Relaxed structures: P4/mmm FePd(100) on I-42d CuAlS2(110)

4 cells of FePd(100) on 1 of CuAlS2(110), with [02-1] along [1-11]; the film is strained by +0.3% and −3.3% in the plane and +1.7% along its normal. The learned potential PET-MAD placed the film on the substrate, for up to three pairs of terminations. DFT then relaxed up to 6 Å on each side of the interface, with the rest of the substrate held and the rest of the film rigid, and the same atoms of each slab alone.

The interface (10 Al, 10 Cu, 20 Fe, 20 Pd and 20 S atoms), relaxed in r2SCAN+rVV10:
80
Lattice="6.4192 0 0 -2.0808 6.0726 0 0 0 44.8" pbc="T T F"
S -0.998 5.329 6.779
S 3.221 2.352 7.152
Cu 2.865 0.174 7.69
Al 5.089 3.421 7.701
Cu -1.885 5.835 8.8
S 0.036 2.184 8.961
Al 2.129 3.019 8.982
S 2.254 5.283 9.052
Al 3.233 0.011 10.848
S 3.211 2.269 10.847
Cu 5.379 3.022 10.807
S -0.983 5.323 10.876
Al 0 0 12.72
S 0.008 2.257 12.744
Cu 2.169 3.036 12.72
S 2.205 5.333 12.695
Cu 3.21 0 14.585
S 3.246 2.297 14.61
Al -1.04 3.036 14.585
S -1.033 5.293 14.561
S 0.036 2.297 16.427
Cu 0 0 16.451
Al 2.169 3.036 16.451
S 2.177 5.293 16.476
Al 3.21 0 18.317
S 3.217 2.257 18.292
Cu -1.04 3.036 18.317
S -1.004 5.333 18.341
S 2.224 5.309 20.135
Al 0.006 0.008 20.196
S 0.011 2.263 20.183
Cu 2.187 3.008 20.223
Cu 3.215 0.031 21.974
Al 5.331 3.041 21.992
S -1.01 5.298 22.049
S 3.223 2.295 22.141
S 0.08 2.278 23.752
S 2.232 5.279 23.781
Al 2.386 2.957 24.207
Cu -1.715 5.778 24.225
Fe 2.984 0.111 25.549
Fe 5.217 3.25 25.586
Fe 0.773 1.673 25.841
Fe 3.018 4.845 25.843
Pd 3.032 2.436 26.719
Pd -1.212 5.48 26.881
Pd 5.119 0.952 27.005
Pd 0.905 3.967 26.958
Fe 3.004 0.177 28.276
Fe 0.893 1.694 28.313
Fe 5.166 3.209 28.272
Fe 3.054 4.711 28.331
Pd 3.035 2.441 29.605
Pd -1.212 5.481 29.632
Pd 5.16 0.93 29.682
Pd 0.907 3.962 29.669
Fe 3.013 0.167 30.985
Fe 0.888 1.685 30.985
Fe 5.182 3.204 30.985
Fe 3.057 4.722 30.985
Pd 5.16 0.926 32.357
Pd 3.035 2.445 32.357
Pd 0.91 3.963 32.357
Pd -1.215 5.481 32.357
Fe 3.013 0.167 33.729
Fe 0.888 1.685 33.729
Fe 5.182 3.204 33.729
Fe 3.057 4.722 33.729
Pd 5.16 0.926 35.101
Pd 3.035 2.445 35.101
Pd 0.91 3.963 35.101
Pd -1.215 5.481 35.101
Fe 3.013 0.167 36.473
Fe 0.888 1.685 36.473
Fe 5.182 3.204 36.473
Fe 3.057 4.722 36.473
Pd 5.16 0.926 37.846
Pd 3.035 2.445 37.846
Pd 0.91 3.963 37.846
Pd -1.215 5.481 37.846

The strained slab of P4/mmm FePd(100) alone (20 Fe and 20 Pd atoms), relaxed in r2SCAN+rVV10:
40
Lattice="6.4192 0 0 -2.0808 6.0726 0 0 0 25.6" pbc="T T F"
Fe 3.016 0.152 6.885
Fe 0.889 1.672 6.885
Fe 5.186 3.189 6.885
Fe 3.058 4.709 6.885
Pd 5.162 0.912 7.999
Pd 3.037 2.43 8
Pd 0.912 3.948 7.999
Pd -1.213 5.467 8
Fe 3.015 0.153 9.393
Fe 0.891 1.671 9.393
Fe 5.185 3.189 9.393
Fe 3.06 4.707 9.393
Pd 5.163 0.912 10.763
Pd 3.038 2.43 10.763
Pd 0.913 3.949 10.763
Pd -1.212 5.467 10.763
Fe 3.017 0.153 12.114
Fe 0.892 1.671 12.114
Fe 5.186 3.19 12.114
Fe 3.061 4.708 12.114
Pd 5.164 0.912 13.486
Pd 3.039 2.431 13.486
Pd 0.914 3.949 13.486
Pd -1.211 5.467 13.486
Fe 3.017 0.153 14.858
Fe 0.892 1.671 14.858
Fe 5.186 3.19 14.858
Fe 3.061 4.708 14.858
Pd 5.164 0.912 16.231
Pd 3.039 2.431 16.231
Pd 0.914 3.949 16.231
Pd -1.211 5.467 16.231
Fe 3.017 0.153 17.603
Fe 0.892 1.671 17.603
Fe 5.186 3.19 17.603
Fe 3.061 4.708 17.603
Pd 5.164 0.912 18.975
Pd 3.039 2.431 18.975
Pd 0.914 3.949 18.975
Pd -1.211 5.467 18.975

The interface (10 Al, 10 Cu, 20 Fe, 20 Pd and 20 S atoms), relaxed in r2SCAN+rVV10:
80
Lattice="6.4192 0 0 -2.0808 6.0726 0 0 0 44.8" pbc="T T F"
S -0.998 5.329 6.684
S 3.221 2.352 7.057
Cu 2.865 0.174 7.595
Al 5.089 3.421 7.605
Cu -1.885 5.835 8.705
S 0.036 2.184 8.865
Al 2.129 3.019 8.886
S 2.254 5.283 8.957
Cu 5.379 3.022 10.711
Al 3.233 0.011 10.752
S 3.211 2.269 10.752
S -0.983 5.323 10.781
Al 0 0 12.624
S 0.008 2.257 12.649
Cu 2.169 3.036 12.624
S 2.205 5.333 12.6
Cu 3.21 0 14.49
S 3.246 2.297 14.515
Al -1.04 3.036 14.49
S -1.033 5.293 14.466
S 0.036 2.297 16.331
Cu 0 0 16.356
Al 2.169 3.036 16.356
S 2.177 5.293 16.38
Al 3.21 0 18.222
S 3.217 2.257 18.197
Cu -1.04 3.036 18.222
S -1.004 5.333 18.246
S 2.227 5.304 20.036
S 0.009 2.259 20.088
Cu 2.176 3.009 20.1
Al -2.058 6.068 20.123
Cu 3.157 0.004 21.841
Al 5.332 3.066 21.893
S 3.244 2.269 21.984
S -1.067 5.311 22.02
S 0.126 2.237 23.611
S 2.182 5.269 23.643
Al 2.29 3.01 23.941
Cu 6.278 0.05 24.335
Pd 1.897 1.215 25.745
Pd 3.816 3.902 25.758
Pd -0.383 2.539 25.866
Pd 1.803 5.607 25.883
Fe 6.097 0.235 27.114
Fe -0.388 4.864 27.119
Fe 3.904 1.796 27.285
Fe 1.777 3.318 27.25
Pd 1.728 1.006 28.527
Pd -0.371 2.562 28.547
Pd 3.948 4.112 28.53
Pd 1.796 5.596 28.56
Fe 6.023 0.285 29.907
Fe 3.895 1.805 29.911
Fe 1.786 3.311 29.91
Fe -0.342 4.832 29.912
Pd 1.758 1.039 31.26
Pd -0.367 2.557 31.26
Pd 3.927 4.075 31.26
Pd 1.802 5.593 31.26
Fe 6.03 0.28 32.632
Fe 3.905 1.798 32.632
Fe 1.78 3.316 32.632
Fe -0.345 4.834 32.632
Pd 1.758 1.039 34.004
Pd -0.367 2.557 34.004
Pd 3.927 4.075 34.004
Pd 1.802 5.593 34.004
Fe 6.03 0.28 35.377
Fe 3.905 1.798 35.377
Fe 1.78 3.316 35.377
Fe -0.345 4.834 35.377
Pd 1.758 1.039 36.749
Pd -0.367 2.557 36.749
Pd 3.927 4.075 36.749
Pd 1.802 5.593 36.749
Fe 6.03 0.28 38.121
Fe 3.905 1.798 38.121
Fe 1.78 3.316 38.121
Fe -0.345 4.834 38.121

The strained slab of P4/mmm FePd(100) alone (20 Fe and 20 Pd atoms), relaxed in r2SCAN+rVV10:
40
Lattice="6.4192 0 0 -2.0808 6.0726 0 0 0 25.6" pbc="T T F"
Pd 1.807 0.999 6.706
Pd -0.318 2.517 6.706
Pd 3.976 4.035 6.706
Pd 1.851 5.553 6.706
Fe 6.079 0.24 8.041
Fe 3.954 1.758 8.041
Fe 1.829 3.276 8.041
Fe -0.296 4.794 8.041
Pd 1.808 0.998 9.404
Pd -0.317 2.516 9.404
Pd 3.977 4.034 9.404
Pd 1.852 5.553 9.404
Fe 6.081 0.239 10.778
Fe 3.956 1.757 10.777
Fe 1.831 3.275 10.777
Fe -0.294 4.793 10.777
Pd 1.809 0.997 12.114
Pd -0.316 2.515 12.114
Pd 3.978 4.033 12.114
Pd 1.853 5.551 12.114
Fe 6.082 0.238 13.486
Fe 3.956 1.756 13.486
Fe 1.831 3.274 13.486
Fe -0.294 4.792 13.486
Pd 1.809 0.997 14.858
Pd -0.316 2.515 14.858
Pd 3.978 4.033 14.858
Pd 1.853 5.551 14.858
Fe 6.082 0.238 16.231
Fe 3.956 1.756 16.231
Fe 1.831 3.274 16.231
Fe -0.294 4.792 16.231
Pd 1.809 0.997 17.603
Pd -0.316 2.515 17.603
Pd 3.978 4.033 17.603
Pd 1.853 5.551 17.603
Fe 6.082 0.238 18.975
Fe 3.956 1.756 18.975
Fe 1.831 3.274 18.975
Fe -0.294 4.792 18.975
